Relaxed structures from a DFT study of a single Rh adatom on Rh(111) with Ti in a quarter of its top layer

They can include metastable forms and reference structures, such as a clean host or a free molecule. Learned potentials proposed many of the starting structures, and made any amorphous part.

A clean slab (Rh60Ti4, net moment 6 μB), relaxed in r2SCAN+rVV10 with the first 32 atoms held:
64
Lattice="10.7147 0 0 5.3573 9.2792 0 0 0 22.1" pbc="T T F"
Rh 1.339 0.773 2
Rh 4.018 0.773 2
Rh 6.696 0.773 2
Rh 9.375 0.773 2
Rh 2.678 3.093 2
Rh 5.357 3.093 2
Rh 8.036 3.093 2
Rh 10.714 3.093 2
Rh 4.018 5.413 2
Rh 6.696 5.413 2
Rh 9.375 5.413 2
Rh 12.054 5.413 2
Rh 5.357 7.733 2
Rh 8.036 7.733 2
Rh 10.714 7.733 2
Rh 13.393 7.733 2
Rh 2.678 1.546 4.187
Rh 5.357 1.546 4.187
Rh 8.036 1.546 4.187
Rh 10.714 1.546 4.187
Rh 4.018 3.866 4.187
Rh 6.696 3.866 4.187
Rh 9.375 3.866 4.187
Rh 12.054 3.866 4.187
Rh 5.357 6.186 4.187
Rh 8.036 6.186 4.187
Rh 10.714 6.186 4.187
Rh 13.393 6.186 4.187
Rh 6.696 8.506 4.187
Rh 9.375 8.506 4.187
Rh 12.054 8.506 4.187
Rh 14.732 8.506 4.187
Rh 0.01 0.006 6.372
Rh 2.668 0.006 6.372
Rh 5.367 0.006 6.372
Rh 8.026 0.006 6.372
Rh 1.339 2.308 6.372
Rh 4.018 2.32 6.382
Rh 6.696 2.308 6.372
Rh 9.375 2.32 6.382
Rh 2.688 4.645 6.372
Rh 5.347 4.645 6.372
Rh 8.046 4.645 6.372
Rh 10.704 4.645 6.372
Rh 4.018 6.948 6.372
Rh 9.375 6.948 6.372
Rh 6.696 6.959 6.382
Rh 12.054 6.959 6.382
Ti 1.339 0.773 8.488
Rh 4.018 0.788 8.523
Ti 6.696 0.773 8.488
Rh 9.375 0.788 8.523
Rh 2.691 3.086 8.523
Rh 5.344 3.086 8.523
Rh 8.048 3.086 8.523
Rh 10.702 3.086 8.523
Ti 4.018 5.413 8.488
Rh 6.696 5.428 8.523
Ti 9.375 5.413 8.488
Rh 12.054 5.428 8.523
Rh 5.37 7.725 8.523
Rh 8.023 7.725 8.523
Rh 10.727 7.725 8.523
Rh 13.38 7.725 8.523

A clean slab (Rh60Ti4), relaxed in PBEsol with the first 32 atoms held:
64
Lattice="10.692 0 0 5.346 9.2596 0 0 0 22.0534" pbc="T T F"
Rh 1.336 0.772 1.996
Rh 4.009 0.772 1.996
Rh 6.682 0.772 1.996
Rh 9.355 0.772 1.996
Rh 2.673 3.087 1.996
Rh 5.346 3.087 1.996
Rh 8.019 3.087 1.996
Rh 10.692 3.087 1.996
Rh 4.009 5.401 1.996
Rh 6.682 5.402 1.996
Rh 9.355 5.401 1.996
Rh 12.028 5.402 1.996
Rh 5.346 7.716 1.996
Rh 8.019 7.716 1.996
Rh 10.692 7.716 1.996
Rh 13.365 7.716 1.996
Rh 2.673 1.543 4.178
Rh 5.346 1.543 4.178
Rh 8.019 1.543 4.178
Rh 10.692 1.543 4.178
Rh 4.009 3.858 4.178
Rh 6.682 3.858 4.178
Rh 9.355 3.858 4.178
Rh 12.028 3.858 4.178
Rh 5.346 6.173 4.178
Rh 8.019 6.173 4.178
Rh 10.692 6.173 4.178
Rh 13.365 6.173 4.178
Rh 6.682 8.488 4.178
Rh 9.355 8.488 4.178
Rh 12.028 8.488 4.178
Rh 14.701 8.488 4.178
Rh 0.009 0.005 6.356
Rh 2.663 0.005 6.356
Rh 5.355 0.005 6.356
Rh 8.009 0.005 6.356
Rh 1.336 2.304 6.356
Rh 4.009 2.315 6.364
Rh 6.682 2.304 6.356
Rh 9.355 2.315 6.364
Rh 2.682 4.635 6.356
Rh 5.336 4.635 6.356
Rh 8.028 4.635 6.356
Rh 10.682 4.635 6.356
Rh 4.009 6.934 6.356
Rh 6.682 6.945 6.364
Rh 9.355 6.934 6.356
Rh 12.028 6.945 6.364
Ti 1.336 0.772 8.48
Rh 4.009 0.785 8.496
Ti 6.682 0.772 8.48
Rh 9.355 0.785 8.496
Rh 2.684 3.08 8.496
Rh 5.334 3.08 8.496
Rh 8.03 3.08 8.496
Rh 10.68 3.08 8.496
Ti 4.009 5.401 8.48
Rh 6.682 5.415 8.496
Ti 9.355 5.401 8.48
Rh 12.028 5.415 8.496
Rh 5.357 7.71 8.496
Rh 8.007 7.71 8.496
Rh 10.703 7.71 8.496
Rh 13.353 7.71 8.496

A clean slab (Rh60Ti4), relaxed in RPBE with the first 32 atoms held:
64
Lattice="10.9002 0 0 5.4501 9.4399 0 0 0 22.4828" pbc="T T F"
Rh 1.362 0.787 2.035
Rh 4.087 0.787 2.035
Rh 6.812 0.787 2.035
Rh 9.537 0.787 2.035
Rh 2.725 3.147 2.035
Rh 5.45 3.147 2.035
Rh 8.175 3.147 2.035
Rh 10.9 3.147 2.035
Rh 4.087 5.507 2.035
Rh 6.812 5.507 2.035
Rh 9.537 5.507 2.035
Rh 12.262 5.507 2.035
Rh 5.45 7.867 2.035
Rh 8.175 7.867 2.035
Rh 10.9 7.867 2.035
Rh 13.625 7.867 2.035
Rh 2.725 1.573 4.26
Rh 5.45 1.573 4.26
Rh 8.175 1.573 4.26
Rh 10.9 1.573 4.26
Rh 4.087 3.933 4.26
Rh 6.812 3.933 4.26
Rh 9.537 3.933 4.26
Rh 12.262 3.933 4.26
Rh 5.45 6.293 4.26
Rh 8.175 6.293 4.26
Rh 10.9 6.293 4.26
Rh 13.625 6.293 4.26
Rh 6.812 8.653 4.26
Rh 9.537 8.653 4.26
Rh 12.262 8.653 4.26
Rh 14.987 8.653 4.26
Rh 0.01 0.006 6.481
Rh 2.714 0.006 6.481
Rh 5.461 0.006 6.481
Rh 8.164 0.006 6.481
Rh 1.362 2.348 6.481
Rh 6.812 2.348 6.481
Rh 4.087 2.36 6.488
Rh 9.537 2.36 6.488
Rh 2.735 4.726 6.481
Rh 5.439 4.726 6.481
Rh 8.186 4.726 6.481
Rh 10.889 4.726 6.481
Rh 4.087 7.067 6.481
Rh 6.812 7.08 6.488
Rh 9.537 7.067 6.481
Rh 12.262 7.08 6.488
Ti 1.362 0.787 8.61
Ti 6.812 0.787 8.61
Ti 4.087 5.507 8.61
Ti 9.537 5.507 8.61
Rh 4.087 0.801 8.667
Rh 9.537 0.801 8.667
Rh 2.737 3.14 8.667
Rh 5.438 3.14 8.667
Rh 8.187 3.14 8.667
Rh 10.888 3.14 8.667
Rh 6.812 5.521 8.667
Rh 12.262 5.521 8.667
Rh 5.462 7.86 8.667
Rh 8.163 7.86 8.667
Rh 10.912 7.86 8.667
Rh 13.613 7.86 8.667
